Relaxed structures: I41md NbP(101) on Pm-3m RbGeI3(100)

7 cells of NbP(101) on 4 of RbGeI3(100), with [10-1] along [001]; the film is strained by −0.2% and −1.9% in the plane and +0.9% along its normal. The learned potential PET-MAD placed the film on the substrate, for up to three pairs of terminations. DFT then relaxed up to 6 Å on each side of the interface, with the rest of the substrate held and the rest of the film rigid, and the same atoms of each slab alone.

The interface (16 Ge, 48 I, 56 Nb, 56 P and 16 Rb atoms), relaxed in r2SCAN+rVV10:
192
Lattice="0 -11.6519 0 11.6519 -5.8259 0 0 0 50.4" pbc="T T F"
I 7.977 -11.461 6.991
I 7.977 -5.635 6.991
Ge 8.886 -14.741 7.176
Ge 8.886 -8.915 7.176
I 11.521 -15.028 7.601
I 11.521 -9.203 7.601
I 8.224 -14.426 9.866
I 8.224 -8.6 9.866
I 3.107 -8.706 9.961
I 3.107 -2.88 9.961
Rb 0.201 -6.149 10.136
Rb 0.201 -0.323 10.136
Rb 5.722 -11.577 10.309
Rb 5.722 -5.751 10.309
Ge 8.739 -14.565 12.893
I 2.913 -11.652 12.893
I 8.739 -11.652 12.893
I 0 -8.739 12.893
Ge 2.913 -8.739 12.893
I 5.826 -8.739 12.893
Ge 8.739 -8.739 12.893
I 2.913 -5.826 12.893
I 8.739 -5.826 12.893
I 0 -2.913 12.893
Ge 2.913 -2.913 12.893
I 5.826 -2.913 12.893
I 8.739 -14.565 15.806
Rb 5.826 -11.652 15.806
I 2.913 -8.739 15.806
I 8.739 -8.739 15.806
Rb 0 -5.826 15.806
Rb 5.826 -5.826 15.806
I 2.913 -2.913 15.806
Rb 0 0 15.806
Ge 8.739 -14.565 18.72
I 2.913 -11.652 18.72
I 8.739 -11.652 18.72
I 0 -8.739 18.72
Ge 2.913 -8.739 18.72
I 5.826 -8.739 18.72
Ge 8.739 -8.739 18.72
I 2.913 -5.826 18.72
I 8.739 -5.826 18.72
I 0 -2.913 18.72
Ge 2.913 -2.913 18.72
I 5.826 -2.913 18.72
I 8.739 -14.565 21.632
Rb 5.826 -11.652 21.632
I 2.913 -8.739 21.632
I 8.739 -8.739 21.632
Rb 0 -5.826 21.632
Rb 5.826 -5.826 21.632
I 2.913 -2.913 21.632
Rb 0 0 21.632
Ge 8.739 -14.565 24.545
I 2.913 -11.652 24.545
I 8.739 -11.652 24.545
I 0 -8.739 24.545
Ge 2.913 -8.739 24.545
I 5.826 -8.739 24.545
Ge 8.739 -8.739 24.545
I 2.913 -5.826 24.545
I 8.739 -5.826 24.545
I 0 -2.913 24.545
Ge 2.913 -2.913 24.545
I 5.826 -2.913 24.545
Rb 11.6 -11.668 26.761
Rb 5.787 -11.822 26.942
Rb 5.745 -5.853 26.913
Rb 11.628 -5.846 27.081
I 8.764 -14.553 27.477
I 8.882 -8.687 27.452
I 2.857 -8.632 27.5
I 2.898 -2.946 27.505
Ge 6.178 -9.777 29.873
I 2.867 -11.592 30.072
I 9.345 -11.619 30.063
I 1.348 -5.761 30.068
I 8.041 -5.803 30.065
Ge 4.707 -5.45 30.3
P 6.13 -3.108 31.329
P 9.551 -14.794 31.447
P 1.194 -8.963 31.418
P 7.776 -8.99 31.42
P 11.202 -8.869 31.36
P 4.61 -8.968 31.453
P 2.936 -3.095 31.467
Nb 11.197 -13.03 31.867
Nb 2.905 -7.191 31.941
Nb 6.172 -7.154 31.905
Nb 7.833 -13.075 31.97
Nb 4.563 -12.987 31.966
Nb 9.56 -7.217 31.988
Nb 1.218 -1.379 31.97
Nb 11.2 -16.107 32.723
Nb 2.871 -10.284 32.705
Nb 9.53 -10.281 32.659
Nb 7.848 -4.457 32.692
Nb 1.218 -4.446 32.675
Nb 4.537 -4.446 32.738
Nb 6.196 -10.308 32.787
P 9.534 -12.552 33.724
P 1.21 -6.725 33.72
P 6.21 -12.57 33.77
P 2.878 -12.55 33.765
P 4.538 -6.724 33.759
P 7.854 -6.731 33.754
P 11.193 -6.712 33.752
P 11.193 -9.863 34.524
P 9.525 -15.701 34.557
P 1.211 -9.87 34.568
P 4.525 -9.866 34.584
P 7.882 -9.873 34.572
P 2.857 -4.049 34.579
P 6.213 -4.04 34.575
Nb 4.538 -13.892 35.115
Nb 7.875 -13.898 35.107
Nb 11.198 -13.889 35.093
Nb 2.872 -8.067 35.109
Nb 6.201 -8.069 35.119
Nb 9.531 -8.068 35.105
Nb 1.206 -2.238 35.104
Nb 11.195 -17.041 35.899
Nb 2.87 -11.219 35.91
Nb 6.206 -11.221 35.91
Nb 9.544 -11.216 35.889
Nb 1.197 -5.391 35.887
Nb 4.538 -5.387 35.906
Nb 7.868 -5.39 35.902
P 6.202 -13.485 36.988
P 9.531 -13.485 36.988
P 1.208 -7.659 36.988
P 4.538 -7.659 36.988
P 7.867 -7.659 36.988
P 11.196 -7.659 36.988
P 2.873 -1.833 36.988
P 1.208 -10.799 37.776
P 4.537 -10.799 37.776
P 7.867 -10.799 37.776
P 11.196 -10.799 37.776
P 2.873 -4.973 37.776
P 6.202 -4.973 37.776
P 9.531 -4.973 37.776
Nb 7.868 -14.83 38.329
Nb 11.197 -14.83 38.329
Nb 2.874 -9.004 38.329
Nb 6.203 -9.004 38.329
Nb 9.532 -9.004 38.329
Nb 1.21 -3.178 38.329
Nb 4.539 -3.178 38.329
Nb 2.874 -12.139 39.129
Nb 6.203 -12.139 39.129
Nb 9.532 -12.139 39.129
Nb 1.21 -6.313 39.129
Nb 4.539 -6.313 39.129
Nb 7.868 -6.313 39.129
Nb 11.197 -6.313 39.129
P 6.202 -14.425 40.185
P 9.531 -14.425 40.185
P 1.208 -8.599 40.185
P 4.537 -8.599 40.185
P 7.867 -8.599 40.185
P 11.196 -8.599 40.185
P 2.873 -2.773 40.185
P 1.21 -11.732 41.038
P 4.539 -11.732 41.038
P 7.868 -11.732 41.038
P 11.197 -11.732 41.038
P 2.875 -5.906 41.038
P 6.204 -5.906 41.038
P 9.533 -5.906 41.038
Nb 11.197 -15.72 41.576
Nb 2.875 -9.894 41.576
Nb 6.204 -9.894 41.576
Nb 9.533 -9.894 41.576
Nb 1.21 -4.068 41.576
Nb 4.539 -4.068 41.576
Nb 7.868 -4.068 41.576
Nb 6.206 -13.145 42.226
Nb 9.535 -13.145 42.226
Nb 1.212 -7.319 42.226
Nb 4.541 -7.319 42.226
Nb 7.87 -7.319 42.226
Nb 11.2 -7.319 42.226
Nb 2.877 -1.493 42.226
P 9.524 -15.215 43.441
P 1.201 -9.389 43.441
P 4.53 -9.389 43.441
P 7.859 -9.389 43.441
P 11.188 -9.389 43.441
P 2.865 -3.564 43.441
P 6.194 -3.563 43.441

The strained slab of I41md NbP(101) alone (56 Nb and 56 P atoms), relaxed in r2SCAN+rVV10:
112
Lattice="0 -11.6519 0 11.6519 -5.8259 0 0 0 25.6" pbc="T T F"
P 9.527 -14.768 6.802
P 1.204 -8.942 6.802
P 4.533 -8.942 6.802
P 7.862 -8.942 6.802
P 11.191 -8.942 6.802
P 2.869 -3.116 6.802
P 6.198 -3.116 6.802
Nb 4.535 -13.013 7.324
Nb 7.864 -13.014 7.324
Nb 11.193 -13.014 7.324
Nb 2.87 -7.187 7.324
Nb 6.199 -7.188 7.324
Nb 9.528 -7.188 7.324
Nb 1.206 -1.362 7.324
Nb 11.193 -16.11 8.082
Nb 2.87 -10.284 8.082
Nb 6.2 -10.284 8.082
Nb 9.529 -10.284 8.082
Nb 1.206 -4.458 8.082
Nb 4.535 -4.458 8.082
Nb 7.864 -4.458 8.082
P 2.869 -12.566 9.106
P 6.198 -12.566 9.106
P 9.527 -12.566 9.106
P 1.204 -6.74 9.106
P 4.533 -6.74 9.106
P 7.862 -6.74 9.106
P 11.191 -6.74 9.106
P 9.528 -15.721 9.941
P 1.206 -9.895 9.941
P 4.535 -9.895 9.941
P 7.864 -9.895 9.941
P 11.193 -9.895 9.941
P 2.87 -4.069 9.941
P 6.199 -4.069 9.941
Nb 4.534 -13.912 10.469
Nb 7.863 -13.912 10.469
Nb 11.192 -13.912 10.469
Nb 2.869 -8.086 10.469
Nb 6.199 -8.086 10.469
Nb 9.528 -8.086 10.469
Nb 1.205 -2.26 10.469
Nb 11.193 -17.07 11.267
Nb 2.87 -11.244 11.267
Nb 6.199 -11.244 11.267
Nb 9.528 -11.244 11.267
Nb 1.206 -5.419 11.267
Nb 4.535 -5.418 11.267
Nb 7.864 -5.418 11.267
P 6.199 -13.509 12.355
P 9.528 -13.51 12.355
P 1.205 -7.684 12.355
P 4.534 -7.684 12.355
P 7.863 -7.684 12.355
P 11.193 -7.684 12.355
P 2.87 -1.858 12.355
P 1.205 -10.824 13.143
P 4.534 -10.824 13.143
P 7.863 -10.824 13.143
P 11.192 -10.823 13.143
P 2.87 -4.998 13.143
P 6.199 -4.998 13.143
P 9.528 -4.998 13.143
Nb 7.865 -14.855 13.696
Nb 11.194 -14.855 13.696
Nb 2.871 -9.029 13.696
Nb 6.2 -9.029 13.696
Nb 9.529 -9.029 13.696
Nb 1.206 -3.203 13.696
Nb 4.535 -3.203 13.696
Nb 2.871 -12.163 14.496
Nb 6.2 -12.163 14.496
Nb 9.529 -12.163 14.496
Nb 1.206 -6.337 14.496
Nb 4.535 -6.337 14.496
Nb 7.865 -6.337 14.496
Nb 11.194 -6.337 14.496
P 6.199 -14.45 15.552
P 9.528 -14.45 15.552
P 1.205 -8.624 15.552
P 4.534 -8.624 15.552
P 7.863 -8.624 15.552
P 11.192 -8.624 15.552
P 2.87 -2.798 15.552
P 1.207 -11.757 16.405
P 4.536 -11.757 16.405
P 7.865 -11.757 16.405
P 11.194 -11.757 16.405
P 2.871 -5.931 16.405
P 6.2 -5.931 16.405
P 9.53 -5.931 16.405
Nb 11.194 -15.745 16.943
Nb 2.871 -9.919 16.943
Nb 6.2 -9.919 16.943
Nb 9.53 -9.919 16.943
Nb 1.207 -4.093 16.943
Nb 4.536 -4.093 16.943
Nb 7.865 -4.093 16.943
Nb 6.203 -13.169 17.593
Nb 9.532 -13.169 17.593
Nb 1.209 -7.343 17.593
Nb 4.538 -7.344 17.593
Nb 7.867 -7.344 17.593
Nb 11.196 -7.343 17.593
Nb 2.874 -1.518 17.593
P 9.52 -15.24 18.808
P 1.198 -9.414 18.808
P 4.527 -9.414 18.808
P 7.856 -9.414 18.808
P 11.185 -9.414 18.808
P 2.862 -3.588 18.808
P 6.191 -3.588 18.808

The interface (16 Ge, 48 I, 56 Nb, 56 P and 16 Rb atoms), relaxed in r2SCAN+rVV10:
192
Lattice="0 -11.6519 0 11.6519 -5.8259 0 0 0 50.4" pbc="T T F"
I 7.977 -11.461 6.615
I 7.977 -5.635 6.615
Ge 8.886 -14.741 6.801
Ge 8.886 -8.915 6.801
I 11.521 -15.028 7.226
I 11.521 -9.203 7.226
I 8.224 -14.426 9.49
I 8.224 -8.6 9.49
I 3.107 -8.706 9.586
I 3.107 -2.88 9.586
Rb 0.201 -6.149 9.761
Rb 0.201 -0.323 9.761
Rb 5.722 -11.577 9.933
Rb 5.722 -5.751 9.933
Ge 8.739 -14.565 12.518
I 2.913 -11.652 12.518
I 8.739 -11.652 12.518
I 0 -8.739 12.518
Ge 2.913 -8.739 12.518
I 5.826 -8.739 12.518
Ge 8.739 -8.739 12.518
I 2.913 -5.826 12.518
I 8.739 -5.826 12.518
I 0 -2.913 12.518
Ge 2.913 -2.913 12.518
I 5.826 -2.913 12.518
I 8.739 -14.565 15.431
Rb 5.826 -11.652 15.431
I 2.913 -8.739 15.431
I 8.739 -8.739 15.431
Rb 0 -5.826 15.431
Rb 5.826 -5.826 15.431
I 2.913 -2.913 15.431
Rb 0 0 15.431
Ge 8.739 -14.565 18.344
I 2.913 -11.652 18.344
I 8.739 -11.652 18.344
I 0 -8.739 18.344
Ge 2.913 -8.739 18.344
I 5.826 -8.739 18.344
Ge 8.739 -8.739 18.344
I 2.913 -5.826 18.344
I 8.739 -5.826 18.344
I 0 -2.913 18.344
Ge 2.913 -2.913 18.344
I 5.826 -2.913 18.344
I 8.739 -14.565 21.257
Rb 5.826 -11.652 21.257
I 2.913 -8.739 21.257
I 8.739 -8.739 21.257
Rb 0 -5.826 21.257
Rb 5.826 -5.826 21.257
I 2.913 -2.913 21.257
Rb 0 0 21.257
Ge 8.739 -14.565 24.17
I 2.913 -11.652 24.17
I 8.739 -11.652 24.17
I 0 -8.739 24.17
Ge 2.913 -8.739 24.17
I 5.826 -8.739 24.17
Ge 8.739 -8.739 24.17
I 2.913 -5.826 24.17
I 8.739 -5.826 24.17
I 0 -2.913 24.17
Ge 2.913 -2.913 24.17
I 5.826 -2.913 24.17
Rb 0.002 -11.643 26.484
Rb 11.59 -11.66 26.639
Rb 5.92 -11.529 26.687
Rb 5.679 -5.642 26.742
I 8.734 -14.552 27.112
I 2.963 -8.795 27.119
I 8.853 -8.77 27.069
I 2.779 -2.917 27.065
I 4.793 -13.54 29.909
I 6.692 -7.768 29.9
I 1.701 -5.854 29.979
I 11.542 -5.846 30.088
Ge 11.573 -8.562 30.52
Ge 1.624 -8.547 30.504
P 8.237 -14.028 32.198
P 11.532 -14.023 32.167
P 3.33 -8.183 32.194
P 9.851 -8.182 32.196
P 1.653 -2.393 32.169
P 4.971 -13.997 32.287
P 6.583 -8.201 32.287
P 9.931 -11.37 32.945
P 3.249 -11.381 32.971
P 6.575 -11.396 32.996
P 4.93 -5.563 33.009
P 8.249 -5.583 32.979
P 11.587 -17.235 33.108
P 1.586 -5.576 33.085
Nb 9.895 -15.419 33.475
Nb 1.616 -9.568 33.527
Nb 4.902 -9.605 33.5
Nb 8.269 -9.603 33.501
Nb 11.57 -9.57 33.541
Nb 3.27 -3.777 33.491
Nb 6.616 -3.761 33.502
Nb 8.271 -12.723 34.248
Nb 4.911 -12.696 34.319
Nb 11.578 -12.732 34.284
Nb 3.259 -6.898 34.313
Nb 6.591 -6.877 34.311
Nb 9.915 -6.901 34.322
Nb 1.599 -1.086 34.296
P 8.273 -14.99 35.388
P 11.575 -14.995 35.39
P 3.252 -9.171 35.399
P 6.584 -9.17 35.386
P 9.922 -9.173 35.398
P 1.596 -3.348 35.4
P 4.926 -3.342 35.384
P 3.252 -12.314 36.214
P 6.596 -12.325 36.201
P 9.916 -12.322 36.201
P 1.595 -6.498 36.204
P 4.923 -6.49 36.214
P 8.256 -6.488 36.216
P 11.585 -6.497 36.207
Nb 9.922 -16.343 36.744
Nb 1.592 -10.514 36.743
Nb 4.929 -10.515 36.742
Nb 8.252 -10.514 36.742
Nb 11.584 -10.519 36.744
Nb 3.263 -4.69 36.741
Nb 6.59 -4.684 36.739
Nb 4.925 -13.666 37.544
Nb 8.255 -13.666 37.544
Nb 11.584 -13.666 37.544
Nb 3.261 -7.84 37.544
Nb 6.59 -7.84 37.544
Nb 9.919 -7.84 37.544
Nb 1.596 -2.014 37.544
P 11.584 -15.937 38.628
P 3.261 -10.111 38.628
P 6.59 -10.111 38.628
P 9.919 -10.111 38.628
P 1.597 -4.285 38.628
P 4.926 -4.285 38.628
P 8.255 -4.285 38.628
P 6.59 -13.317 39.428
P 9.919 -13.317 39.428
P 1.596 -7.491 39.428
P 4.925 -7.491 39.428
P 8.254 -7.491 39.428
P 11.583 -7.491 39.428
P 3.261 -1.665 39.428
Nb 1.598 -11.496 39.929
Nb 4.927 -11.496 39.929
Nb 8.256 -11.496 39.929
Nb 11.585 -11.496 39.929
Nb 3.262 -5.67 39.929
Nb 6.591 -5.67 39.929
Nb 9.92 -5.67 39.929
Nb 8.256 -14.62 40.818
Nb 11.585 -14.62 40.818
Nb 3.262 -8.794 40.818
Nb 6.591 -8.794 40.818
Nb 9.92 -8.794 40.818
Nb 1.597 -2.968 40.818
Nb 4.927 -2.968 40.818
P 11.585 -16.942 41.745
P 3.263 -11.116 41.745
P 6.592 -11.116 41.745
P 9.921 -11.116 41.745
P 1.598 -5.29 41.745
P 4.927 -5.29 41.745
P 8.256 -5.29 41.745
P 6.591 -14.194 42.806
P 9.92 -14.194 42.806
P 1.598 -8.368 42.806
P 4.927 -8.368 42.806
P 8.256 -8.368 42.806
P 11.585 -8.368 42.806
P 3.262 -2.542 42.806
Nb 1.599 -12.312 43.125
Nb 4.928 -12.312 43.125
Nb 8.257 -12.312 43.125
Nb 11.586 -12.312 43.125
Nb 3.264 -6.486 43.125
Nb 6.593 -6.486 43.125
Nb 9.922 -6.486 43.125
Nb 8.256 -15.752 43.798
Nb 11.585 -15.752 43.798
Nb 3.262 -9.926 43.798
Nb 6.591 -9.926 43.798
Nb 9.921 -9.926 43.798
Nb 1.598 -4.1 43.798
Nb 4.927 -4.1 43.798

The strained slab of I41md NbP(101) alone (56 Nb and 56 P atoms), relaxed in r2SCAN+rVV10:
112
Lattice="0 -11.6519 0 11.6519 -5.8259 0 0 0 25.6" pbc="T T F"
P 4.913 -13.9 7.02
P 8.242 -13.9 7.02
P 11.571 -13.9 7.02
P 3.248 -8.074 7.02
P 6.577 -8.074 7.02
P 9.906 -8.074 7.02
P 1.584 -2.248 7.02
P 11.581 -17.158 7.786
P 3.258 -11.332 7.786
P 6.587 -11.332 7.786
P 9.916 -11.332 7.786
P 1.593 -5.506 7.786
P 4.922 -5.506 7.786
P 8.251 -5.506 7.786
Nb 9.916 -15.321 8.271
Nb 1.593 -9.495 8.271
Nb 4.923 -9.495 8.271
Nb 8.252 -9.495 8.271
Nb 11.581 -9.495 8.271
Nb 3.258 -3.669 8.271
Nb 6.587 -3.669 8.271
Nb 4.924 -12.653 9.089
Nb 8.253 -12.653 9.089
Nb 11.582 -12.653 9.089
Nb 3.26 -6.827 9.089
Nb 6.589 -6.827 9.089
Nb 9.918 -6.827 9.089
Nb 1.595 -1.001 9.089
P 8.253 -14.939 10.179
P 11.582 -14.939 10.179
P 3.259 -9.113 10.179
P 6.588 -9.113 10.179
P 9.918 -9.113 10.179
P 1.595 -3.287 10.179
P 4.924 -3.287 10.18
P 3.261 -12.263 11.016
P 6.59 -12.263 11.016
P 9.919 -12.263 11.016
P 1.596 -6.437 11.016
P 4.926 -6.437 11.016
P 8.255 -6.437 11.016
P 11.584 -6.437 11.016
Nb 9.918 -16.282 11.548
Nb 1.595 -10.457 11.548
Nb 4.924 -10.457 11.548
Nb 8.253 -10.457 11.548
Nb 11.582 -10.457 11.548
Nb 3.26 -4.631 11.548
Nb 6.589 -4.631 11.548
Nb 4.925 -13.606 12.347
Nb 8.254 -13.606 12.347
Nb 11.583 -13.606 12.347
Nb 3.26 -7.78 12.347
Nb 6.589 -7.78 12.347
Nb 9.918 -7.78 12.347
Nb 1.595 -1.954 12.347
P 11.583 -15.877 13.431
P 3.26 -10.051 13.431
P 6.589 -10.051 13.431
P 9.918 -10.051 13.431
P 1.596 -4.225 13.431
P 4.925 -4.225 13.431
P 8.254 -4.225 13.431
P 3.26 -13.257 14.231
P 6.589 -13.257 14.231
P 9.918 -13.257 14.231
P 1.595 -7.431 14.231
P 4.924 -7.431 14.231
P 8.253 -7.431 14.231
P 11.582 -7.431 14.231
Nb 1.597 -11.436 14.732
Nb 4.926 -11.436 14.732
Nb 8.255 -11.436 14.732
Nb 11.584 -11.436 14.732
Nb 3.261 -5.61 14.732
Nb 6.59 -5.61 14.732
Nb 9.919 -5.61 14.732
Nb 8.255 -14.56 15.621
Nb 11.584 -14.56 15.621
Nb 3.261 -8.734 15.621
Nb 6.59 -8.734 15.621
Nb 9.919 -8.734 15.621
Nb 1.597 -2.908 15.621
Nb 4.926 -2.908 15.621
P 11.584 -16.882 16.548
P 3.262 -11.056 16.548
P 6.591 -11.056 16.548
P 9.92 -11.056 16.548
P 1.597 -5.23 16.548
P 4.926 -5.23 16.548
P 8.255 -5.23 16.548
P 6.59 -14.134 17.609
P 9.919 -14.134 17.609
P 1.597 -8.308 17.609
P 4.926 -8.308 17.609
P 8.255 -8.308 17.609
P 11.584 -8.308 17.609
P 3.261 -2.482 17.609
Nb 1.598 -12.251 17.927
Nb 4.927 -12.251 17.927
Nb 8.256 -12.251 17.927
Nb 11.585 -12.251 17.927
Nb 3.263 -6.426 17.927
Nb 6.592 -6.426 17.927
Nb 9.921 -6.426 17.927
Nb 8.255 -15.692 18.601
Nb 11.584 -15.692 18.601
Nb 3.261 -9.866 18.601
Nb 6.59 -9.866 18.601
Nb 9.92 -9.866 18.601
Nb 1.597 -4.04 18.601
Nb 4.926 -4.04 18.601
